Relaxed surfaces of ZnWN2 (P63/mmc)

Miller indices refer to the conventional cell with roughly a = 2.9 Å, c = 10.8 Å. A slab's termination, or an adsorbate's site, needn't be the most stable one. Unless it was free, the lattice is the bulk crystal's, which may come from another functional.

A (0001) slab (8 N, 4 W and 4 Zn atoms), relaxed in r2SCAN:
16
Lattice="2.9066 0 0 0 5.0344 0 0 0 25.6007" pbc="T T F"
Zn 0 0.103 7.542
N 1.453 4.245 8.838
N 0 1.645 8.853
W 1.453 2.511 10.007
W 0 0.009 10.135
N 0 1.701 11.368
N 1.453 4.181 11.385
Zn 1.453 2.527 12.753
Zn 0 5.025 12.848
N 1.453 0.816 14.232
N 0 3.371 14.215
W 1.453 2.508 15.465
W 0 0.006 15.594
N 1.453 0.873 16.747
N 0 3.307 16.763
Zn 1.453 2.414 18.059

A (0001) slab (8 N, 4 W and 4 Zn atoms), relaxed in r2SCAN with the first 8 atoms held:
16
Lattice="2.9066 0 0 0 5.0344 0 0 0 24.183" pbc="T T F"
N 1.453 0.839 9.965
N 0 3.356 9.965
Zn 0 0 11.383
Zn 1.453 2.517 11.383
N 0 1.678 12.8
N 1.453 4.195 12.8
W 0 0 14.098
W 1.453 2.517 14.098
N 1.453 0.705 7.528
N 0 3.223 7.528
W 1.453 2.483 8.603
W 0 5.001 8.603
N 0 1.678 15.283
N 1.453 4.195 15.283
Zn 0 1.684 17.244
Zn 1.453 4.201 17.244
